Relaxed structures from a DFT study of Ni on Ge's site at the 90° Shockley partial in Ge (Fd-3m)

They can include metastable forms and reference structures, such as a clean host or a free molecule. Learned potentials proposed many of the starting structures, and made any amorphous part.

The defect in the dipole's cell (Ge575Ni), relaxed in r2SCAN:
576
Lattice="19.6782 -19.7375 0.0104 21.9969 19.7375 -0.0297 0 0 16.0607" pbc="T T T"
Ge 22.773 -16.018 0.005
Ge 22.687 -13.56 0.006
Ge 24.966 -12.692 0.008
Ge 11.002 -10.309 0.008
Ge 18.014 -10.284 0.006
Ge 24.947 -10.249 0.01
Ge 20.339 -9.456 0.008
Ge 20.381 -6.993 0.014
Ge 27.276 -6.991 0.013
Ge 15.735 -6.166 0.004
Ge 22.708 -6.162 0.014
Ge 29.581 -6.204 0.038
Ge 8.615 -6.146 0.003
Ge 15.842 -3.694 0.008
Ge 22.824 -3.703 0.02
Ge 3.827 -2.879 0.008
Ge 18.218 -2.883 0.013
Ge 25.158 -2.87 0.02
Ge 18.534 -0.43 0.021
Ge 25.447 -0.419 0.01
Ge 1.109 0.412 0.002
Ge 20.872 0.413 0.009
Ge 28.145 2.844 0.022
Ge 7.666 2.92 -0.007
Ge 21.153 2.867 0.016
Ge 14.356 3.018 0.022
Ge 23.497 3.701 0.02
Ge 16.66 3.76 0.012
Ge 30.628 6.089 0.021
Ge 16.72 6.196 0.01
Ge 23.608 6.162 0.01
Ge 32.979 6.917 -0.02
Ge 19.027 6.999 0.005
Ge 25.947 6.977 0.014
Ge 19.049 9.446 -0.001
Ge 25.981 9.445 -0.001
Ge 12.155 9.464 -0.01
Ge 14.454 10.258 0.015
Ge 21.352 10.277 -0.008
Ge 28.315 10.256 0.005
Ge 14.431 12.695 0.038
Ge 21.316 12.734 -0.02
Ge 28.293 12.737 -0.013
Ge 16.726 13.485 -0.022
Ge 23.619 13.563 -0.021
Ge 29.641 -3.763 0.067
Ge 31.945 -3.021 0.139
Ge 3.48 -0.415 0.065
Ge 7.945 0.45 0.066
Ge 30.556 3.585 0.056
Ge 13.929 0.639 0.282
Ge 32.357 -0.652 0.653
Ge 11.605 0.648 1.308
Ge 34.713 -0.625 1.653
Ge 11.038 3.001 1.844
Ge 12.202 -6.087 1.941
Ge 12.24 -3.579 1.875
Ge 39.281 0.401 1.894
Ge 8.71 7.069 1.942
Ge 21.959 19.306 1.947
Ge 17.01 -16.868 1.985
Ge 19.311 -16.026 2.002
Ge 19.217 -13.567 2.006
Ge 26.118 -13.525 2
Ge 14.49 -12.809 2.006
Ge 21.523 -12.738 2.01
Ge 14.498 -10.309 2.004
Ge 21.498 -10.279 2.013
Ge 28.375 -10.247 1.991
Ge 16.838 -9.471 2.016
Ge 30.69 -9.498 2.012
Ge 9.838 -9.443 2.019
Ge 23.802 -9.441 2.019
Ge 30.689 -7.08 2.025
Ge 16.88 -6.99 2.023
Ge 23.837 -6.988 2.024
Ge 9.847 -6.93 2.007
Ge 19.227 -6.174 2.024
Ge 26.146 -6.169 2.02
Ge 5.036 -3.69 2.022
Ge 19.34 -3.706 2.033
Ge 26.244 -3.715 2.032
Ge 35.214 -3.005 1.975
Ge 21.691 -2.877 2.028
Ge 7.357 -2.827 2.036
Ge 14.687 -2.819 1.994
Ge 21.951 -0.42 2.033
Ge 24.304 0.418 2.015
Ge 4.255 2.887 2.005
Ge 17.72 2.876 2.026
Ge 24.635 2.869 2.032
Ge 34.142 3.508 1.974
Ge 20.042 3.698 2.027
Ge 27.015 3.673 2.047
Ge 6.5 3.77 1.977
Ge 13.268 3.897 2.002
Ge 34.145 6.034 1.98
Ge 27.112 6.146 2.024
Ge 20.147 6.155 2.014
Ge 13.294 6.304 2.015
Ge 29.476 6.926 2.047
Ge 15.605 7.031 2.015
Ge 22.466 6.99 2.017
Ge 29.504 9.429 2.014
Ge 15.611 9.46 2.018
Ge 22.501 9.452 2.005
Ge 17.907 10.267 2.007
Ge 24.821 10.279 2.004
Ge 17.871 12.707 1.997
Ge 24.796 12.746 1.992
Ge 20.151 13.556 1.983
Ge 27.118 13.576 1.996
Ge 20.05 16.009 1.965
Ge 22.326 16.849 1.969
Ge 32.977 -6.291 2.094
Ge 28.552 -2.909 2.066
Ge 15.185 -0.386 2.094
Ge 28.75 -0.44 2.05
Ge 4.659 0.435 2.071
Ge 17.504 0.418 2.055
Ge 31.678 2.742 2.107
Ge 32.968 -3.871 2.153
Ge 7.075 -0.355 2.189
Ge 31.05 0.335 2.436
Ge 11.745 -0.357 3.614
Ge 35.747 0.346 3.748
Ge 11.135 -2.767 3.911
Ge 38.159 -0.443 3.886
Ge 9.88 3.855 3.864
Ge 9.867 6.279 3.927
Ge 20.493 -16.854 4.008
Ge 22.775 -16.013 4.019
Ge 15.718 -13.591 4.007
Ge 22.68 -13.561 4.018
Ge 18.039 -12.756 4.015
Ge 24.969 -12.729 4.017
Ge 11.006 -10.309 4.021
Ge 18.02 -10.288 4.019
Ge 24.936 -10.284 4.021
Ge 20.342 -9.463 4.022
Ge 27.229 -9.465 4.007
Ge 13.335 -9.434 4.003
Ge 20.382 -7 4.027
Ge 27.236 -7.038 4.025
Ge 13.356 -6.928 3.984
Ge 29.546 -6.305 4.026
Ge 22.702 -6.167 4.031
Ge 8.685 -6.058 4.026
Ge 15.721 -6.134 4.03
Ge 29.572 -3.899 4.048
Ge 36.335 -3.767 4.007
Ge 15.8 -3.652 4.042
Ge 22.812 -3.71 4.035
Ge 8.672 -3.534 4.018
Ge 3.799 -2.885 4.014
Ge 18.197 -2.868 4.045
Ge 25.133 -2.884 4.038
Ge 3.45 -0.423 4.008
Ge 25.346 -0.426 4.044
Ge 1.112 0.42 3.963
Ge 27.655 0.382 4.04
Ge 35.472 2.814 3.95
Ge 14.291 2.909 3.989
Ge 21.161 2.867 4.039
Ge 7.613 3.018 4.012
Ge 16.605 3.706 4.027
Ge 23.505 3.701 4.041
Ge 37.793 3.677 3.964
Ge 16.697 6.161 4.023
Ge 23.617 6.168 4.026
Ge 32.993 6.917 4.001
Ge 19.009 6.973 4.02
Ge 25.959 6.99 4.028
Ge 12.156 7.07 4.021
Ge 19.04 9.422 4.008
Ge 12.153 9.488 4.029
Ge 25.999 9.466 4.013
Ge 14.469 10.235 4.037
Ge 21.34 10.268 4.009
Ge 28.341 10.29 4.018
Ge 21.308 12.726 3.992
Ge 28.34 12.79 4.002
Ge 16.723 13.524 4.004
Ge 23.608 13.555 3.993
Ge 23.504 16.013 3.977
Ge 18.902 16.846 3.971
Ge 18.506 -0.414 4.111
Ge 14.041 0.445 4.074
Ge 20.876 0.413 4.079
Ge 28.152 2.816 4.07
Ge 30.596 3.572 4.147
Ge 30.639 6.076 4.079
Ge 14.459 12.654 4.062
Ge 31.804 -3.012 4.167
Ge 8.042 0.629 4.294
Ge 31.224 -0.666 4.714
Ge 10.353 0.64 5.341
Ge 28.941 -0.642 5.828
Ge 34.906 -0.455 5.877
Ge 39.348 0.41 5.891
Ge 10.915 2.983 5.874
Ge 22.032 19.318 5.949
Ge 17.007 -16.866 6.008
Ge 19.309 -16.031 6.02
Ge 19.217 -13.57 6.026
Ge 26.114 -13.51 6.04
Ge 14.55 -12.746 6.017
Ge 21.522 -12.743 6.03
Ge 14.529 -10.266 6.009
Ge 21.492 -10.285 6.033
Ge 28.383 -10.256 6.009
Ge 23.796 -9.456 6.03
Ge 30.683 -9.459 6.043
Ge 9.839 -9.449 6.032
Ge 16.862 -9.449 6.025
Ge 16.899 -6.979 6.027
Ge 23.823 -7.008 6.039
Ge 9.847 -6.941 6.03
Ge 19.243 -6.168 6.036
Ge 26.129 -6.201 6.034
Ge 12.197 -6.095 6.009
Ge 26.196 -3.765 6.049
Ge 5.014 -3.705 6.016
Ge 19.358 -3.706 6.042
Ge 12.227 -3.59 5.987
Ge 28.499 -3.023 6.039
Ge 21.708 -2.874 6.049
Ge 35.18 -2.925 5.994
Ge 7.317 -2.82 6.013
Ge 4.478 0.43 6.048
Ge 4.255 2.9 6.018
Ge 17.703 2.87 6.042
Ge 13.226 3.743 6.006
Ge 20.035 3.69 6.041
Ge 34.308 3.66 6.003
Ge 6.507 3.792 6.039
Ge 34.228 6.136 6.002
Ge 13.262 6.191 6.015
Ge 20.142 6.151 6.03
Ge 27.111 6.152 6.042
Ge 8.725 7.048 5.961
Ge 15.573 6.982 6.032
Ge 22.463 6.984 6.031
Ge 15.599 9.421 6.04
Ge 22.498 9.446 6.017
Ge 29.501 9.439 6.034
Ge 17.9 10.241 6.011
Ge 24.818 10.271 6.018
Ge 17.878 12.683 5.992
Ge 24.788 12.738 6.003
Ge 20.154 13.553 5.997
Ge 27.106 13.565 6.003
Ge 20.068 16.011 5.979
Ge 22.344 16.853 5.985
Ge 30.684 -7.038 6.055
Ge 32.988 -6.279 6.07
Ge 32.969 -3.861 6.111
Ge 14.643 -2.818 6.076
Ge 6.789 -0.382 6.118
Ge 22.009 -0.423 6.077
Ge 17.334 0.424 6.122
Ge 24.35 0.418 6.087
Ge 31.986 2.795 6.124
Ge 24.64 2.873 6.054
Ge 27.012 3.681 6.06
Ge 29.469 6.943 6.065
Ge 14.903 -0.349 6.216
Ge 32.636 0.387 6.36
Ge 10.22 -0.389 7.62
Ge 36.058 0.384 7.844
Ge 10.854 -2.802 7.916
Ge 38.351 -0.439 7.933
Ge 9.882 3.845 7.915
Ge 20.489 -16.855 8.033
Ge 22.773 -16.017 8.037
Ge 15.733 -13.567 8.031
Ge 22.688 -13.558 8.038
Ge 18.051 -12.737 8.037
Ge 24.968 -12.689 8.04
Ge 11.01 -10.302 8.041
Ge 18.025 -10.269 8.039
Ge 24.949 -10.246 8.041
Ge 13.348 -9.459 8.021
Ge 20.349 -9.447 8.043
Ge 27.251 -9.425 8.018
Ge 13.384 -6.968 8.001
Ge 20.389 -6.984 8.049
Ge 27.28 -6.984 8.041
Ge 15.74 -6.161 8.038
Ge 8.614 -6.144 8.034
Ge 36.351 -3.808 7.963
Ge 8.529 -3.666 8.023
Ge 15.847 -3.69 8.043
Ge 3.828 -2.875 8.04
Ge 25.591 -0.43 8.028
Ge 28.041 0.335 7.972
Ge 1.11 0.414 8.04
Ge 28.229 2.807 8.022
Ge 35.521 2.816 8.009
Ge 7.663 2.922 8.023
Ge 37.82 3.703 8.005
Ge 16.657 3.761 8.045
Ge 16.719 6.197 8.042
Ge 23.609 6.161 8.043
Ge 9.859 6.27 7.972
Ge 33.001 6.927 8.012
Ge 12.158 7.046 8.018
Ge 19.025 6.999 8.034
Ge 25.949 6.974 8.045
Ge 19.05 9.445 8.024
Ge 25.981 9.445 8.03
Ge 12.156 9.473 8.028
Ge 14.463 10.246 8.048
Ge 21.35 10.28 8.022
Ge 28.314 10.264 8.033
Ge 21.317 12.737 8.009
Ge 28.29 12.743 8.017
Ge 16.736 13.496 7.989
Ge 23.62 13.568 8.011
Ge 23.523 16.028 8.001
Ge 18.912 16.832 7.979
Ge 22.716 -6.157 8.051
Ge 29.587 -6.181 8.059
Ge 22.832 -3.695 8.062
Ge 29.64 -3.736 8.078
Ge 18.225 -2.879 8.051
Ge 25.169 -2.869 8.062
Ge 3.481 -0.411 8.1
Ge 18.549 -0.427 8.068
Ge 20.895 0.411 8.069
Ge 7.937 0.451 8.095
Ge 21.158 2.866 8.053
Ge 14.353 3.017 8.054
Ge 30.648 3.534 8.098
Ge 23.502 3.698 8.058
Ge 30.662 6.057 8.057
Ge 14.451 12.678 8.063
Ge 31.96 -2.998 8.151
Ge 13.923 0.639 8.313
Ge 32.501 -0.639 8.6
Ge 11.599 0.648 9.338
Ge 34.806 -0.657 9.638
Ge 12.238 -3.578 9.907
Ge 11.035 3.001 9.875
Ge 17.025 -16.862 10.039
Ge 19.322 -16.019 10.044
Ge 19.226 -13.561 10.044
Ge 26.121 -13.517 10.032
Ge 14.502 -12.801 10.039
Ge 21.531 -12.73 10.045
Ge 14.504 -10.302 10.037
Ge 21.507 -10.271 10.047
Ge 28.381 -10.231 10.024
Ge 16.844 -9.465 10.05
Ge 30.69 -9.469 10.048
Ge 9.839 -9.44 10.049
Ge 9.847 -6.928 10.037
Ge 12.202 -6.086 9.973
Ge 35.254 -3.038 9.979
Ge 14.685 -2.818 10.025
Ge 39.338 0.41 9.986
Ge 4.256 2.892 10.038
Ge 34.17 3.519 10.015
Ge 27.056 3.643 10.045
Ge 6.502 3.775 10.009
Ge 13.265 3.896 10.034
Ge 34.161 6.044 10.012
Ge 27.127 6.126 10.039
Ge 20.145 6.159 10.044
Ge 13.294 6.303 10.046
Ge 15.605 7.029 10.049
Ge 22.464 6.993 10.045
Ge 8.714 7.079 9.976
Ge 29.506 9.431 10.034
Ge 22.499 9.455 10.034
Ge 17.909 10.265 10.029
Ge 24.82 10.281 10.033
Ge 17.874 12.703 10.012
Ge 24.795 12.748 10.023
Ge 20.155 13.551 10.016
Ge 27.116 13.58 10.026
Ge 20.056 16.002 9.995
Ge 22.331 16.847 10.006
Ge 21.996 19.308 10.014
Ge 23.812 -9.43 10.052
Ge 16.886 -6.984 10.057
Ge 23.854 -6.978 10.058
Ge 30.693 -7.039 10.06
Ge 32.994 -6.296 10.107
Ge 19.235 -6.168 10.059
Ge 26.166 -6.151 10.054
Ge 5.033 -3.688 10.055
Ge 19.353 -3.699 10.07
Ge 26.277 -3.7 10.07
Ge 21.711 -2.87 10.07
Ge 28.591 -2.885 10.101
Ge 7.355 -2.826 10.068
Ge 28.995 -0.45 10.115
Ge 15.18 -0.385 10.124
Ge 22.036 -0.419 10.072
Ge 4.657 0.438 10.108
Ge 17.496 0.421 10.085
Ge 24.44 0.402 10.054
Ge 17.718 2.878 10.057
Ge 24.67 2.862 10.051
Ge 20.041 3.702 10.056
Ge 29.484 6.928 10.054
Ge 15.613 9.457 10.053
Ge 32.998 -3.875 10.157
Ge 7.074 -0.354 10.222
Ge 31.759 2.658 10.167
Ge 31.365 0.148 10.589
Ge 11.741 -0.357 11.642
Ge 35.666 0.291 11.791
Ge 11.133 -2.767 11.941
Ge 38.127 -0.463 11.928
Ge 9.88 3.856 11.895
Ge 20.505 -16.847 12.049
Ge 15.706 -13.608 12.043
Ge 18.031 -12.763 12.05
Ge 13.334 -9.436 12.035
Ge 27.264 -9.408 12.04
Ge 13.356 -6.928 12.015
Ge 36.35 -3.815 12.019
Ge 8.671 -3.534 12.049
Ge 1.13 0.425 12.023
Ge 35.442 2.771 11.997
Ge 14.291 2.908 12.018
Ge 7.614 3.019 12.043
Ge 37.771 3.655 12.008
Ge 23.62 6.166 12.047
Ge 9.867 6.281 11.957
Ge 32.991 6.918 12.025
Ge 19.008 6.978 12.049
Ge 25.964 6.981 12.041
Ge 12.155 7.072 12.05
Ge 19.037 9.428 12.039
Ge 26 9.461 12.035
Ge 21.339 10.267 12.04
Ge 28.34 10.291 12.039
Ge 21.306 12.724 12.027
Ge 28.339 12.79 12.029
Ge 16.73 13.492 12.026
Ge 23.608 13.552 12.027
Ge 23.501 16.009 12.014
Ge 18.903 16.832 12.001
Ge 22.786 -16.001 12.056
Ge 22.695 -13.544 12.052
Ge 24.985 -12.702 12.05
Ge 11.007 -10.308 12.051
Ge 18.019 -10.292 12.052
Ge 24.965 -10.248 12.053
Ge 20.344 -9.46 12.055
Ge 20.392 -6.995 12.06
Ge 27.302 -6.958 12.059
Ge 22.718 -6.156 12.064
Ge 29.618 -6.165 12.068
Ge 8.684 -6.058 12.056
Ge 15.719 -6.135 12.061
Ge 15.798 -3.651 12.072
Ge 22.846 -3.697 12.073
Ge 29.741 -3.703 12.086
Ge 3.798 -2.887 12.051
Ge 18.196 -2.866 12.073
Ge 25.182 -2.863 12.079
Ge 32.004 -2.767 12.129
Ge 3.461 -0.423 12.056
Ge 18.512 -0.413 12.13
Ge 25.518 -0.416 12.106
Ge 14.035 0.444 12.102
Ge 20.888 0.414 12.085
Ge 27.904 0.38 12.132
Ge 28.181 2.837 12.091
Ge 21.168 2.869 12.059
Ge 30.588 3.596 12.127
Ge 16.604 3.708 12.058
Ge 23.516 3.698 12.052
Ge 30.64 6.095 12.081
Ge 16.697 6.162 12.055
Ge 12.151 9.493 12.057
Ge 14.466 10.239 12.068
Ge 14.451 12.661 12.094
Ge 8.044 0.63 12.325
Ni 32.609 -0.518 12.485
Ge 10.355 0.64 13.372
Ge 34.6 -0.639 13.807
Ge 39.305 0.394 13.929
Ge 10.917 2.983 13.903
Ge 16.998 -16.878 14.039
Ge 14.503 -12.794 14.046
Ge 14.505 -10.3 14.039
Ge 28.384 -10.251 14.039
Ge 12.195 -6.096 14.038
Ge 5.016 -3.71 14.047
Ge 12.226 -3.59 14.016
Ge 35.226 -3.005 14.027
Ge 7.318 -2.822 14.044
Ge 34.19 3.555 14.026
Ge 13.228 3.742 14.034
Ge 34.166 6.065 14.029
Ge 13.264 6.189 14.042
Ge 8.726 7.052 13.991
Ge 22.499 9.444 14.046
Ge 17.897 10.24 14.048
Ge 24.82 10.265 14.044
Ge 17.871 12.68 14.033
Ge 24.789 12.732 14.032
Ge 20.149 13.548 14.032
Ge 27.108 13.56 14.034
Ge 20.055 16.005 14.017
Ge 22.334 16.848 14.02
Ge 22.007 19.312 13.988
Ge 19.303 -16.033 14.053
Ge 19.216 -13.571 14.058
Ge 26.118 -13.506 14.071
Ge 21.524 -12.736 14.061
Ge 21.503 -10.275 14.063
Ge 16.844 -9.47 14.055
Ge 30.68 -9.456 14.068
Ge 9.836 -9.45 14.061
Ge 23.812 -9.433 14.06
Ge 16.889 -6.993 14.056
Ge 23.856 -6.978 14.069
Ge 30.681 -7.03 14.084
Ge 9.845 -6.942 14.059
Ge 32.968 -6.261 14.095
Ge 19.235 -6.176 14.063
Ge 26.171 -6.146 14.068
Ge 32.972 -3.829 14.124
Ge 19.354 -3.712 14.066
Ge 26.291 -3.693 14.084
Ge 21.706 -2.875 14.071
Ge 28.626 -2.896 14.097
Ge 14.64 -2.818 14.104
Ge 29.106 -0.473 14.142
Ge 22.005 -0.423 14.079
Ge 4.492 0.432 14.086
Ge 17.329 0.425 14.139
Ge 24.344 0.423 14.071
Ge 31.797 2.732 14.126
Ge 4.262 2.901 14.051
Ge 17.705 2.87 14.068
Ge 24.635 2.877 14.072
Ge 20.038 3.693 14.063
Ge 27.002 3.692 14.074
Ge 6.512 3.795 14.071
Ge 20.143 6.154 14.057
Ge 27.104 6.159 14.063
Ge 15.572 6.986 14.063
Ge 22.466 6.981 14.055
Ge 29.462 6.952 14.076
Ge 15.594 9.426 14.073
Ge 29.498 9.444 14.054
Ge 6.797 -0.384 14.153
Ge 14.9 -0.349 14.24
Ge 31.641 0.214 14.42
Ge 10.227 -0.389 15.652
Ge 35.814 0.323 15.769
Ge 10.856 -2.803 15.946
Ge 38.194 -0.451 15.916
Ge 9.884 3.843 15.944
Ge 13.339 -9.467 16.049
Ge 27.247 -9.431 16.049
Ge 13.379 -6.974 16.029
Ge 36.337 -3.826 16.035
Ge 27.814 0.394 16.045
Ge 35.455 2.777 16.011
Ge 37.773 3.671 16.022
Ge 9.86 6.267 16
Ge 12.159 7.04 16.043
Ge 23.521 16.023 16.03
Ge 18.889 16.834 16.015
Ge 20.491 -16.859 16.059
Ge 15.705 -13.594 16.056
Ge 18.029 -12.754 16.063
Ge 8.531 -3.667 16.053
